Relaxed point defects in Ba2YBiO6 (C2/m)

Each is one defect in a periodic cell, named by the atoms that it adds and removes. Nearby atoms may have rearranged, and its site needn't be the most stable one. Unless it was free, the lattice is the bulk crystal's, which may come from another functional.

One O vacancy (Ba12Bi6O35Y6, charge +2), loosely relaxed in r2SCAN:
59
Lattice="10.5083 0 -0.0002 5.2541 -9.1033 -0.0001 -3.4422 0 -9.9501" pbc="T T T"
Y 7.116 -6.066 -9.939
O 9.162 -6.349 -8.98
O 3.741 -3.078 -8.857
O 3.649 -9.039 -8.816
Ba 3.698 -6.024 -8.701
O 1.12 -4.867 -8.727
Ba 8.767 -2.911 -8.693
Ba 3.45 -0.091 -8.687
O 6.273 -7.612 -8.583
O 6.381 -4.449 -8.573
O 0.956 -1.551 -8.551
O 6.233 -1.385 -8.498
Bi 5.28 -9.094 -7.457
Bi 10.475 -5.99 -7.418
Bi 5.31 -2.995 -7.449
O 9.727 -7.686 -6.488
O 9.444 -4.542 -6.454
O 4.386 -4.56 -6.372
O 4.342 -7.611 -6.319
O 4.221 -1.609 -6.316
O -0.957 -1.459 -6.318
O 1.623 -6.163 -6.189
Ba 6.953 -6.045 -6.173
Ba 1.835 -2.976 -6.19
O 6.879 -9.099 -6.084
Ba 7.083 -0.039 -6.094
O 6.848 -2.951 -6.022
Y 8.795 -9.098 -4.969
Y 3.53 -6.062 -4.989
Y 8.781 -3.016 -4.94
O 5.441 -6.119 -3.866
O 10.736 -3.08 -3.926
O 5.462 -0.069 -3.868
Ba 5.286 -9.083 -3.778
Ba 5.263 -3.006 -3.716
O 13.222 -7.614 -3.622
O 8.03 -7.545 -3.585
Ba 10.531 -6.077 -3.649
O 8.025 -4.614 -3.63
O 2.779 -4.486 -3.648
O 2.721 -1.513 -3.581
O 8.07 -1.46 -3.525
Bi 7.026 -6.063 -2.475
Bi 1.766 -3.036 -2.505
Bi 12.278 -9.086 -2.444
O 11.188 -7.61 -1.425
Ba 3.531 -6.014 -1.385
O 6.05 -4.524 -1.437
O 11.316 -4.538 -1.395
O 0.694 -1.586 -1.381
Ba 8.797 -9.088 -1.261
O 6.006 -7.477 -1.269
Ba 8.73 -3.095 -1.264
O 6.039 -1.456 -1.303
O 8.614 -6.009 -1.079
O 3.299 -3.001 -1.069
O 13.804 -8.932 -0.983
Y 0.023 -0.076 -0.106
Y 5.245 -3.061 -0.009

One O vacancy (Ba12Bi6O35Y6, charge +1, atomic moments summing to 0.9 μB), loosely relaxed in r2SCAN:
59
Lattice="10.5083 0 -0.0002 5.2541 -9.1033 -0.0001 -3.4422 0 -9.9501" pbc="T T T"
O 9.047 -6.171 -9.002
O 3.676 -9.051 -8.855
O 3.777 -3.037 -8.902
Ba 3.67 -6.008 -8.688
Ba 8.817 -3.027 -8.679
Ba 3.456 -0.051 -8.663
O 6.266 -7.595 -8.569
O 1.167 -4.652 -8.634
O 6.366 -4.433 -8.595
O 1.013 -1.489 -8.57
O 6.238 -1.355 -8.457
Bi 5.274 -9.095 -7.461
Bi 10.571 -6.107 -7.476
Bi 5.312 -2.99 -7.458
O 9.532 -4.601 -6.469
O 4.265 -7.633 -6.355
O 4.371 -4.551 -6.39
O -0.966 -1.486 -6.355
O 9.504 -7.604 -6.349
O 4.204 -1.615 -6.326
Ba 7.041 -6.071 -6.222
Ba 1.809 -3.066 -6.25
Ba 7.103 -0.044 -6.104
O 6.834 -9.086 -6.048
O 1.613 -6.06 -5.985
O 6.861 -2.958 -6.034
Y 3.558 -6.062 -4.976
Y 8.815 -3.069 -4.982
Y 3.521 -0.021 -4.952
O 10.765 -3.09 -3.958
O 5.496 -6.167 -3.915
O 5.495 -0.084 -3.909
Ba 5.289 -9.097 -3.771
Ba 10.524 -6.105 -3.719
Ba 5.278 -3.012 -3.738
O 13.285 -7.628 -3.589
O 8.042 -4.635 -3.638
O 2.862 -4.487 -3.585
O 8.092 -1.473 -3.553
O 8.037 -7.601 -3.499
O 2.743 -1.523 -3.532
Bi 12.289 -9.089 -2.457
Bi 7.013 -6.074 -2.478
Bi 1.769 -3.05 -2.504
O 11.17 -7.62 -1.452
O 6.013 -4.517 -1.48
O 11.273 -4.539 -1.436
O 0.659 -1.589 -1.41
O 6.04 -1.46 -1.353
O 5.956 -7.463 -1.255
Ba 3.505 -6.014 -1.342
Ba 8.733 -3.1 -1.289
Ba 3.547 -0.001 -1.246
O 13.783 -8.949 -0.954
O 8.554 -5.989 -1.048
O 3.271 -2.992 -1.03
Y 0.023 -0.089 -0.091
Y 10.528 -6.066 -0.02
Y 5.256 -3.04 -0.023

One Ba vacancy (Ba11Bi6O36Y6, charge -2), loosely relaxed in r2SCAN:
59
Lattice="10.5083 0 -0.0002 5.2541 -9.1033 -0.0001 -3.4422 0 -9.9501" pbc="T T T"
Y 7.065 -6.075 -9.948
Y 1.811 -3.031 -9.948
Y 7.079 -0.001 -9.873
O -1.42 -0.004 -8.963
O 9.012 -6.001 -8.914
O 3.757 -3.114 -8.914
O 11.545 -7.416 -8.71
Ba 3.542 -6.069 -8.667
Ba 8.795 -3.04 -8.666
O 6.285 -1.686 -8.71
Ba 3.568 0 -8.692
O 6.386 -7.656 -8.577
O 1.136 -1.446 -8.579
O 6.293 -4.571 -8.533
O 1.031 -4.532 -8.533
Bi 10.549 -6.063 -7.455
Bi 5.294 -3.043 -7.456
Bi 0.056 -0.001 -7.465
O 4.434 -7.525 -6.41
O 9.447 -7.504 -6.411
O 9.487 -4.581 -6.377
O 4.237 -4.528 -6.376
O -0.817 -1.583 -6.413
O 4.185 -1.607 -6.411
Ba 7.022 -6.08 -6.241
Ba 1.765 -3.026 -6.241
O 1.545 -5.913 -6.005
O 6.796 -3.187 -6.003
O 1.606 0.001 -6.015
Y 3.489 -6.128 -5.003
Y 8.744 -2.978 -5.004
Y 3.611 -0.001 -5.02
O 5.476 -6.059 -3.939
O 10.73 -3.057 -3.939
O 5.399 -0.006 -3.772
Ba 10.518 -6.064 -3.743
Ba 5.262 -3.043 -3.738
Ba 0.027 -0.002 -3.727
O 8.056 -7.549 -3.595
O 8.06 -4.583 -3.563
O 2.815 -4.517 -3.563
O 2.792 -1.552 -3.596
O 13.353 -7.583 -3.48
O 8.109 -1.518 -3.482
Bi 7.013 -6.075 -2.5
Bi 1.76 -3.03 -2.5
Bi 7.046 -0.003 -2.498
O 5.996 -7.582 -1.427
O 11.279 -7.613 -1.384
O 5.964 -4.603 -1.411
O 11.227 -4.509 -1.412
O 0.733 -1.53 -1.426
O 6.033 -1.5 -1.386
Ba 3.552 -0.004 -1.294
Ba 3.525 -6.097 -1.232
Ba 8.778 -3.008 -1.231
O 13.814 -9.101 -1.017
O 8.534 -6.089 -1.038
O 3.279 -3.007 -1.036

One Y vacancy (Ba12Bi6O36Y5, charge -3), loosely relaxed in r2SCAN:
59
Lattice="10.5083 0 -0.0002 5.2541 -9.1033 -0.0001 -3.4422 0 -9.9501" pbc="T T T"
O 9.034 -6.063 -8.961
O 3.781 -3.042 -8.962
Ba 9.03 -9.101 -8.768
Ba 3.427 -6.281 -8.787
Ba 8.685 -2.819 -8.798
O -1.416 0 -8.816
O 6.428 -7.617 -8.478
O 11.509 -7.507 -8.516
O 1.116 -4.562 -8.516
O 6.372 -4.535 -8.52
O 6.25 -1.594 -8.513
O 1.18 -1.479 -8.479
Bi 10.529 -6.038 -7.47
Bi 5.272 -3.067 -7.466
Bi 5.35 -9.102 -7.422
Ba 12.337 -9.099 -6.487
O 4.256 -7.595 -6.392
O 9.451 -7.526 -6.386
O 9.465 -4.578 -6.41
O 4.214 -4.531 -6.413
O 4.191 -1.58 -6.385
O -0.996 -1.511 -6.396
Ba 7.043 -6.068 -6.255
Ba 1.792 -3.036 -6.257
O 1.533 -6.02 -5.963
O 6.79 -3.08 -5.966
O 6.754 -9.102 -5.871
Y 3.532 -6.088 -4.977
Y 8.788 -3.014 -4.977
Y 3.533 0.001 -4.976
O 5.569 -0.002 -4.084
O 5.529 -6.022 -3.988
O 10.787 -3.08 -3.991
Ba 10.528 -6.063 -3.695
Ba 5.276 -3.036 -3.697
O 13.314 -7.591 -3.558
O 8.13 -7.52 -3.571
O 2.871 -1.577 -3.568
O 8.066 -1.506 -3.563
O 8.105 -4.569 -3.54
O 2.855 -4.525 -3.544
Ba -0.015 -0.002 -3.471
Bi 7.048 -6.035 -2.489
Bi 1.792 -3.064 -2.486
Bi 6.971 0 -2.53
O 11.138 -7.623 -1.477
O 5.892 -1.486 -1.477
O 6.072 -7.509 -1.442
O 5.945 -4.571 -1.432
O 11.203 -4.537 -1.438
O 0.812 -1.594 -1.44
Ba 3.633 -6.286 -1.154
Ba 8.889 -2.819 -1.165
Ba 3.289 -0.002 -1.19
O 13.738 -9.101 -1.139
O 8.537 -6.06 -0.99
O 3.285 -3.038 -0.993
Y 10.509 -6.077 -0.004
Y 5.253 -3.025 -0.002

One Y vacancy (Ba12Bi6O36Y5, charge -2, atomic moments summing to 0.9 μB), loosely relaxed in r2SCAN:
59
Lattice="10.5083 0 -0.0002 5.2541 -9.1033 -0.0001 -3.4422 0 -9.9501" pbc="T T T"
O 9.03 -6.066 -8.955
O 3.777 -3.044 -8.954
O 3.833 -9.102 -8.814
Ba 3.44 -6.28 -8.794
Ba 8.692 -2.823 -8.788
Ba 3.742 -0.003 -8.761
O 6.408 -7.615 -8.487
O 11.508 -7.501 -8.531
O 1.115 -4.584 -8.524
O 6.376 -4.515 -8.526
O 6.246 -1.597 -8.53
O 1.164 -1.485 -8.487
Bi 10.516 -6.037 -7.458
Bi 5.264 -3.064 -7.457
Bi 0.1 -0.002 -7.415
Ba 7.073 -0.002 -6.473
O 4.249 -7.603 -6.398
O 9.452 -7.533 -6.393
O 9.474 -4.571 -6.402
O 4.225 -4.537 -6.409
O 4.192 -1.575 -6.387
O -0.999 -1.506 -6.396
Ba 7.048 -6.057 -6.249
Ba 1.794 -3.045 -6.249
O 1.539 -6.039 -5.978
O 6.792 -3.063 -5.973
O 6.758 -9.101 -5.876
Y 3.534 -6.089 -4.978
Y 8.786 -3.013 -4.975
Y 3.533 0.001 -4.977
O 5.561 -0.002 -4.079
O 5.528 -6.039 -3.981
O 10.782 -3.062 -3.977
Ba 10.527 -6.056 -3.706
Ba 5.272 -3.046 -3.704
O 13.317 -7.596 -3.557
O 8.128 -7.527 -3.567
O 2.845 -4.53 -3.552
O 2.867 -1.569 -3.562
O 8.072 -1.499 -3.555
Ba 5.244 -9.098 -3.483
O 8.095 -4.564 -3.545
Bi 12.22 -9.1 -2.54
Bi 7.055 -6.037 -2.498
Bi 1.804 -3.066 -2.496
O 11.156 -7.617 -1.468
O 5.913 -1.487 -1.467
O 6.076 -7.506 -1.425
O 5.944 -4.588 -1.428
O 11.204 -4.518 -1.431
O 0.812 -1.599 -1.426
Ba 8.577 -9.1 -1.19
Ba 3.629 -6.279 -1.169
Ba 8.88 -2.821 -1.161
O 13.739 -9.102 -1.139
O 8.543 -6.058 -1.001
O 3.29 -3.036 -1
Y 10.508 -6.069 -0.002
Y 5.254 -3.032 -0.002

One Bi vacancy (Ba12Bi5O36Y6, charge -5), loosely relaxed in r2SCAN:
59
Lattice="10.5083 0 -0.0002 5.2541 -9.1033 -0.0001 -3.4422 0 -9.9501" pbc="T T T"
O 3.819 -9.074 -8.97
O 8.787 -6.07 -8.976
O 3.816 -3.076 -8.969
O 11.605 -7.652 -8.736
O 1.093 -4.481 -8.736
Ba 9.001 -8.734 -8.545
O 6.366 -7.649 -8.541
Ba 3.211 -6.07 -8.529
O 6.369 -4.485 -8.54
Ba 8.999 -3.405 -8.539
O 6.34 -1.569 -8.539
O 1.099 -1.459 -8.537
Bi 5.3 -9.101 -7.465
Bi 5.299 -3.034 -7.464
Ba 12.107 -8.723 -6.391
O 4.229 -7.65 -6.392
Ba 7.398 -6.066 -6.398
O 4.232 -4.487 -6.39
Ba 1.594 -3.41 -6.385
O 4.254 -1.572 -6.387
O -0.988 -1.464 -6.385
O 9.511 -7.659 -6.193
O 9.508 -4.481 -6.194
O 6.785 -9.053 -5.96
O 6.783 -3.071 -5.959
O 1.811 -6.066 -5.944
Y 8.759 -2.971 -4.961
Y 3.504 -0.063 -4.958
Y 3.633 -6.067 -4.913
O 5.698 -6.073 -4.089
Ba 10.491 -6.065 -4.143
O 10.811 -3.006 -3.998
O 5.559 -0.036 -4
Ba 5.27 -3.026 -3.739
Ba 0.019 -0.005 -3.739
O 8.128 -7.593 -3.463
O 13.424 -7.632 -3.507
O 2.918 -4.505 -3.503
O 8.12 -4.539 -3.465
O 2.863 -1.564 -3.455
O 8.123 -1.467 -3.455
Bi 12.277 -9.061 -2.488
Bi 7.022 -6.067 -2.489
Bi 1.767 -3.075 -2.487
O 5.926 -7.597 -1.511
O 11.126 -7.628 -1.477
O 5.919 -4.541 -1.513
O 11.13 -4.507 -1.471
O 0.664 -1.567 -1.522
O 5.924 -1.466 -1.521
Ba 8.771 -3.028 -1.237
Ba 3.519 -0.006 -1.237
O 3.23 -2.997 -0.975
O 8.486 -0.026 -0.976
O 8.346 -6.063 -0.889
Ba 3.549 -6.07 -0.826
Y 10.412 -6.069 -0.065
Y 5.284 -2.968 -0.017
Y 0.031 -0.063 -0.015

One Bi vacancy (Ba12Bi5O36Y6, charge -4, atomic moments summing to 1 μB), loosely relaxed in r2SCAN:
59
Lattice="10.5083 0 -0.0002 5.2541 -9.1033 -0.0001 -3.4422 0 -9.9501" pbc="T T T"
O 3.805 -9.067 -8.957
O 3.805 -3.08 -8.959
O 8.804 -6.07 -8.939
O 11.58 -7.64 -8.732
O 1.069 -4.493 -8.732
Ba 8.975 -8.776 -8.555
Ba 8.977 -3.363 -8.558
O 6.363 -7.65 -8.546
Ba 3.247 -6.066 -8.548
O 6.369 -4.483 -8.543
O 6.33 -1.557 -8.539
O 1.089 -1.469 -8.537
Bi 5.301 -9.101 -7.465
Bi 5.299 -3.034 -7.464
Ba 12.127 -8.769 -6.367
O 4.23 -7.652 -6.387
Ba 7.357 -6.07 -6.387
O 4.236 -4.488 -6.385
Ba 1.621 -3.367 -6.368
O 4.261 -1.563 -6.387
O -0.979 -1.476 -6.386
O 9.535 -7.642 -6.196
O 9.53 -4.495 -6.196
O 6.795 -9.048 -5.968
O 1.799 -6.067 -5.984
O 6.795 -3.077 -5.97
Y 8.759 -2.973 -4.954
Y 3.505 -0.058 -4.955
Y 3.628 -6.068 -4.922
O 5.675 -6.074 -4.083
Ba 10.509 -6.066 -4.101
O 10.808 -3.015 -3.992
O 5.554 -0.026 -3.992
Ba 5.27 -3.021 -3.734
Ba 0.015 -0.01 -3.732
O 8.124 -7.582 -3.474
O 13.399 -7.628 -3.524
O 8.117 -4.552 -3.477
O 2.894 -4.506 -3.521
O 2.861 -1.558 -3.468
O 8.122 -1.472 -3.467
Bi 12.278 -9.07 -2.489
Bi 7.021 -6.068 -2.489
Bi 1.767 -3.065 -2.488
O 5.93 -7.587 -1.502
O 11.151 -7.627 -1.457
O 5.923 -4.552 -1.505
O 11.155 -4.51 -1.454
O 0.665 -1.563 -1.51
O 5.926 -1.47 -1.509
Ba 8.773 -3.023 -1.242
Ba 3.516 -0.011 -1.24
O 3.233 -3.005 -0.983
O 8.487 -0.018 -0.982
Ba 3.543 -6.068 -0.872
O 8.372 -6.062 -0.898
Y 10.417 -6.068 -0.053
Y 5.284 -2.974 -0.023
Y 0.03 -0.06 -0.024

One interstitial O atom (Ba12Bi6O37Y6, charge -2), loosely relaxed in r2SCAN:
61
Lattice="10.5083 0 -0.0002 5.2541 -9.1033 -0.0001 -3.4422 0 -9.9501" pbc="T T T"
Y 1.776 -9.02 -9.933
Y 1.681 -3.227 -9.775
O 1.423 -5.446 -9.357
O 8.993 -5.987 -8.953
O 3.737 -9.039 -8.896
O 3.683 -3.131 -8.816
O 1.139 -1.221 -8.765
Ba 8.845 -9.01 -8.667
Ba 8.671 -2.965 -8.704
O 6.218 -1.574 -8.665
Ba 3.709 -6.108 -8.617
O 6.309 -7.508 -8.496
O 6.289 -4.507 -8.549
O 11.364 -7.805 -8.37
O 0.465 -3.721 -7.949
Bi 10.65 -5.871 -7.626
Bi 5.32 -9.091 -7.482
Bi 5.278 -3.007 -7.464
O 4.296 -1.492 -6.379
O -1.011 -1.419 -6.378
O 4.307 -7.621 -6.342
O 9.564 -7.484 -6.346
O 4.364 -4.473 -6.278
Ba 12.254 -9.043 -6.235
Ba 7.097 -6.066 -6.221
O 1.668 -5.956 -6.15
O 9.388 -4.785 -6.176
Ba 1.906 -2.931 -6.088
O 6.849 -2.93 -6.067
O 1.584 -0.013 -6.015
Y 8.801 -9.012 -4.995
Y 3.533 -6.052 -4.989
Y 8.797 -3.033 -5.018
O 5.457 -6.08 -3.917
Ba 10.48 -6.024 -3.88
O 10.734 -2.946 -3.947
O 5.459 -0.035 -3.923
Ba 5.244 -9.084 -3.724
O 13.214 -7.653 -3.684
Ba 5.273 -2.993 -3.699
O 8.045 -7.5 -3.581
O 8.066 -4.578 -3.593
O 2.743 -4.475 -3.618
O 8.045 -1.492 -3.559
O 2.791 -1.507 -3.55
Bi 7.002 -6.027 -2.48
Bi 1.731 -2.995 -2.477
Bi 6.987 -0.014 -2.486
O 6.092 -4.38 -1.574
O 5.982 -7.566 -1.468
O 11.166 -4.488 -1.465
O 11.226 -7.604 -1.417
Ba 3.442 -6.086 -1.388
O 0.717 -1.517 -1.38
O 6 -1.499 -1.381
Ba 8.646 -3.005 -1.242
Ba 3.549 -0.043 -1.227
O 13.804 -9.016 -1.089
O 8.521 -6.061 -1.022
O 3.249 -3.053 -1.031
Y 10.5 -6.035 -0.035

One interstitial O atom (Ba12Bi6O37Y6, charge -1, atomic moments summing to 0.9 μB), loosely relaxed in r2SCAN:
61
Lattice="10.5083 0 -0.0002 5.2541 -9.1033 -0.0001 -3.4422 0 -9.9501" pbc="T T T"
Y 1.781 -9.039 -9.939
Y 1.737 -3.122 -9.861
O 1.36 -5.299 -9.254
O 3.742 -9.05 -8.899
O 9.008 -6.005 -8.936
O 3.699 -3.111 -8.839
Ba 8.835 -9.04 -8.693
Ba 8.67 -2.972 -8.729
O 1.149 -1.243 -8.732
Ba 3.701 -6.111 -8.628
O 6.295 -4.509 -8.55
O 6.232 -1.567 -8.648
O 6.294 -7.51 -8.495
O 11.405 -7.752 -8.399
O 0.535 -3.829 -8.061
Bi 5.315 -9.091 -7.481
Bi 10.575 -5.977 -7.532
Bi 5.281 -3.012 -7.467
O -0.967 -1.489 -6.424
O 4.284 -1.504 -6.381
O 4.278 -7.641 -6.339
O 9.545 -7.502 -6.347
O 4.351 -4.486 -6.297
Ba 12.274 -9.079 -6.235
Ba 7.064 -6.054 -6.212
O 9.407 -4.753 -6.21
O 1.638 -5.949 -6.138
Ba 1.893 -2.934 -6.096
O 6.846 -2.938 -6.064
O 1.573 -0.004 -6.012
Y 8.787 -9.037 -4.981
Y 3.524 -6.055 -4.986
Y 8.79 -3.028 -5.006
O 5.454 -6.084 -3.915
O 10.729 -2.959 -3.937
O 5.46 -0.023 -3.924
Ba 10.486 -6.029 -3.813
Ba 5.247 -9.069 -3.713
O 13.217 -7.635 -3.668
Ba 5.274 -2.995 -3.715
O 8.021 -7.527 -3.562
O 8.066 -4.587 -3.602
O 2.739 -4.48 -3.618
O 2.792 -1.523 -3.57
O 8.043 -1.472 -3.581
Bi 7.005 -6.024 -2.482
Bi 1.737 -2.995 -2.483
Bi 6.992 0 -2.492
O 6.079 -4.396 -1.566
O 11.231 -7.599 -1.414
O 5.951 -7.49 -1.392
Ba 3.431 -6.075 -1.385
O 11.192 -4.48 -1.432
O 0.735 -1.502 -1.391
O 6.005 -1.486 -1.384
Ba 8.675 -3.007 -1.259
Ba 3.541 -0.022 -1.234
O 13.808 -9.028 -1.092
O 8.533 -6.052 -1.032
O 3.264 -3.031 -1.047
Y 10.5 -6.042 -0.023

One interstitial Ba atom (Ba13Bi6O36Y6, charge +2), loosely relaxed in r2SCAN:
61
Lattice="10.5083 0 -0.0002 5.2541 -9.1033 -0.0001 -3.4422 0 -9.9501" pbc="T T T"
Y 1.818 -3.093 -9.935
O 9.102 -6.413 -8.993
Ba 3.713 -0.29 -8.995
O 6.078 -7.751 -8.906
O 3.768 -3.223 -8.914
O 6.165 -1.581 -8.773
O -1.591 -0.289 -8.792
Ba 3.689 -6.058 -8.729
Ba 8.806 -3.097 -8.725
O 1.313 -7.436 -8.616
O 0.786 -4.437 -8.574
O 1.141 -1.463 -8.646
O 6.401 -4.661 -8.35
Bi 10.654 -6.082 -7.524
Bi 5.288 -3.002 -7.519
Bi 0.023 -0.103 -7.523
Ba 7.658 -7.066 -7.092
O 4.226 -1.52 -6.507
O 9.969 -7.75 -6.368
O 4.448 -7.596 -6.384
O -0.82 -1.6 -6.362
O 9.278 -4.848 -6.344
O 4.254 -4.385 -6.25
Ba 7.072 -0.017 -6.259
Ba 1.838 -2.992 -6.239
O 1.634 -5.828 -6.116
O 6.858 -2.709 -6.086
O 1.643 -0.151 -6.135
Ba 6.508 -5.105 -5.439
Y 3.438 -6.081 -4.981
Y 8.858 -2.984 -4.97
Y 3.594 -0.066 -4.968
O 7.992 -7.313 -3.899
O 10.692 -3.251 -3.869
Ba 5.345 -9.066 -3.752
O 13.019 -7.613 -3.809
Ba 10.522 -6.076 -3.816
O 5.398 -0.236 -3.808
O 2.648 -1.526 -3.679
O 5.231 -6.228 -3.571
O 2.802 -4.506 -3.568
O 8.194 -1.381 -3.637
O 7.756 -4.331 -3.454
Ba 5.14 -2.885 -3.463
Bi 1.762 -3.036 -2.501
Bi 7.061 -0.003 -2.546
Bi 7.037 -6.079 -2.415
O 11.217 -7.661 -1.493
O 0.711 -1.577 -1.455
O 6.428 -7.723 -1.334
Ba 3.506 -6.066 -1.298
Ba 8.804 -3.015 -1.319
O 6.265 -1.553 -1.329
O 13.942 -8.883 -1.228
O 8.703 -5.865 -1.211
O 5.938 -4.765 -1.225
O 11.455 -4.491 -1.242
O 3.43 -2.863 -1.215
Ba 3.544 -0.052 -1.216
Y 10.543 -6.082 -0.143
Y 5.311 -9.094 -0.049

One interstitial Y atom (Ba12Bi6O36Y7, charge +3), loosely relaxed in r2SCAN:
61
Lattice="10.5083 0 -0.0002 5.2541 -9.1033 -0.0001 -3.4422 0 -9.9501" pbc="T T T"
Y 9.212 -4.433 -9.408
O 9.029 -6.481 -8.975
O 3.737 -8.941 -8.859
O 0.837 -4.781 -8.897
O 3.711 -3.322 -8.835
Ba 3.5 -6.139 -8.719
O 6.771 -4.298 -8.707
Ba 3.525 -0.075 -8.704
O 5.979 -1.418 -8.646
O 6.177 -7.485 -8.507
O 1.003 -1.47 -8.52
O 11.676 -7.62 -8.401
Ba 8.412 -2.123 -8.161
Bi 5.291 -3.048 -7.489
Bi 5.338 -9.008 -7.405
Bi 10.597 -6.166 -7.423
O 9.41 -4.455 -6.881
O 4.643 -4.671 -6.378
O 4.185 -7.652 -6.325
O 4.153 -1.685 -6.347
O 9.689 -7.513 -6.156
Ba 7.066 -6.074 -6.22
Ba 1.743 -2.981 -6.205
O 6.908 -8.905 -6.067
O 1.6 -5.751 -6.082
O 6.892 -2.725 -6.111
O -0.777 -1.401 -6.121
Ba 12.229 -8.985 -6.026
Y 3.536 -6.035 -5.024
Y 8.787 -3.053 -4.93
Y 3.505 -0.042 -4.944
O 5.408 -0.244 -3.862
O 5.381 -6.297 -3.849
O 7.874 -4.669 -3.834
O 10.657 -3.331 -3.821
Ba 5.313 -3.037 -3.779
Ba 0.008 -0.007 -3.76
O 13.039 -7.599 -3.712
Ba 10.504 -6.156 -3.675
O 2.911 -4.422 -3.604
O 2.572 -1.517 -3.578
O 8.09 -7.585 -3.511
O 8.07 -1.516 -3.54
Bi 7.013 -6.081 -2.54
Bi 1.742 -3.08 -2.492
Bi 6.97 -0.045 -2.49
Ba 3.676 -6.229 -1.587
O 5.95 -4.569 -1.518
O 11.047 -7.77 -1.437
O 11.584 -4.794 -1.357
O 6.109 -7.556 -1.33
O 0.668 -1.695 -1.289
O 6.135 -1.543 -1.286
Ba 3.425 -0.101 -1.268
O 13.822 -8.921 -1.158
Ba 8.724 -3.045 -1.223
O 8.542 -5.845 -1.129
O 3.192 -3.031 -0.905
Y 15.683 -9.036 -0.072
Y 10.347 -6.235 -0.086
Y 5.269 -3.064 -0.02

One interstitial Y atom (Ba12Bi6O36Y7, charge +2, atomic moments summing to 1 μB), loosely relaxed in r2SCAN:
61
Lattice="10.5083 0 -0.0002 5.2541 -9.1033 -0.0001 -3.4422 0 -9.9501" pbc="T T T"
Y 9.174 -4.436 -9.453
O 9.067 -6.506 -9.001
O 3.744 -8.971 -8.865
O 0.818 -4.747 -8.877
O 3.623 -3.319 -8.864
O 6.993 -4.359 -8.844
Ba 3.504 -6.116 -8.697
Ba 3.531 -0.08 -8.707
O 5.995 -1.315 -8.645
O 6.13 -7.443 -8.493
O 1.022 -1.436 -8.53
O 11.718 -7.573 -8.411
Ba 8.377 -2.161 -8.115
Bi 5.25 -3.036 -7.462
Bi 5.332 -9.006 -7.405
Bi 10.59 -6.156 -7.432
O 9.406 -4.475 -6.835
O 4.13 -7.698 -6.317
Ba 7.054 -6.033 -6.251
O 4.604 -4.731 -6.31
O 4.08 -1.646 -6.328
O 9.7 -7.524 -6.168
Ba 1.745 -3.004 -6.229
O 6.893 -8.833 -6.058
O 1.589 -5.757 -6.071
O -0.712 -1.428 -6.109
Ba 12.194 -8.989 -6.05
O 6.937 -2.661 -6.017
Y 3.524 -6.06 -5.007
Y 8.796 -3.049 -4.913
Y 3.492 -0.028 -4.943
O 5.406 -0.267 -3.866
O 5.383 -6.345 -3.838
O 7.859 -4.669 -3.835
O 10.667 -3.366 -3.825
Ba 5.316 -3.04 -3.802
Ba 0.008 -0.013 -3.754
O 13.008 -7.604 -3.7
Ba 10.507 -6.163 -3.693
O 2.944 -4.404 -3.62
O 2.533 -1.494 -3.584
O 8.122 -7.57 -3.485
O 8.12 -1.511 -3.497
Bi 7.015 -6.076 -2.533
Bi 1.742 -3.09 -2.509
Bi 6.97 -0.057 -2.487
Ba 3.692 -6.24 -1.586
O 5.916 -4.572 -1.54
O 11.022 -7.81 -1.439
O 11.653 -4.876 -1.437
O 6.148 -7.555 -1.319
O 0.65 -1.705 -1.306
O 6.147 -1.56 -1.295
Ba 3.413 -0.114 -1.261
O 13.828 -8.899 -1.161
Ba 8.717 -3.032 -1.17
O 8.542 -5.797 -1.121
O 3.174 -2.999 -0.923
Y 15.694 -9.032 -0.065
Y 10.354 -6.255 -0.102
Y 5.243 -3.062 -0.029

One interstitial Bi atom (Ba12Bi7O36Y6, charge +5), loosely relaxed in r2SCAN:
61
Lattice="10.5083 0 -0.0002 5.2541 -9.1033 -0.0001 -3.4422 0 -9.9501" pbc="T T T"
Y 1.84 -3.045 -9.936
Bi 9.195 -4.532 -9.404
O 0.77 -4.91 -9.053
O 9.081 -6.544 -9.004
O 3.779 -8.9 -8.888
O 7.153 -4.325 -8.891
O 3.697 -3.348 -8.801
Ba 3.509 -6.164 -8.723
O 5.919 -1.487 -8.681
Ba 3.487 -0.084 -8.718
O 6.195 -7.446 -8.467
O 1.036 -1.457 -8.498
O 11.713 -7.701 -8.347
Ba 8.401 -2.074 -8.178
Bi 5.338 -8.994 -7.396
Bi 10.654 -6.237 -7.413
Bi 5.188 -2.946 -7.389
O 9.448 -4.443 -7.123
O 4.671 -4.683 -6.438
O 4.186 -7.635 -6.306
O 4.065 -1.627 -6.313
Ba 7.046 -6.071 -6.187
Ba 1.684 -2.918 -6.157
O 6.905 -8.9 -6.05
O 9.665 -7.445 -6.105
O 1.614 -5.668 -6.116
O 6.861 -2.735 -6.124
O -0.782 -1.398 -6.115
Ba 12.264 -8.993 -5.968
Y 3.535 -6.011 -5.027
Y 8.762 -3.012 -4.91
Y 3.489 -0.005 -4.896
O 5.38 -6.257 -3.852
O 5.403 -0.232 -3.853
Ba 5.259 -9.081 -3.769
O 7.883 -4.654 -3.839
O 10.627 -3.368 -3.795
Ba 5.341 -3.025 -3.768
O 13.037 -7.59 -3.717
Ba 10.51 -6.166 -3.666
O 2.94 -4.364 -3.581
O 8.059 -1.507 -3.553
O 8.081 -7.547 -3.497
O 2.594 -1.502 -3.506
Bi 7.008 -6.047 -2.529
Bi 1.71 -3.069 -2.501
Bi 6.963 -0.048 -2.49
Ba 3.713 -6.276 -1.637
O 5.938 -4.539 -1.505
O 11.036 -7.805 -1.428
O 11.754 -4.911 -1.372
O 6.12 -7.557 -1.327
O 0.626 -1.72 -1.309
O 6.102 -1.558 -1.29
Ba 3.395 -0.068 -1.259
O 13.821 -8.948 -1.165
Ba 8.688 -3.015 -1.227
O 8.554 -5.803 -1.13
O 3.029 -3.014 -0.666
Y 15.683 -9.046 -0.09
Y 10.33 -6.3 -0.121
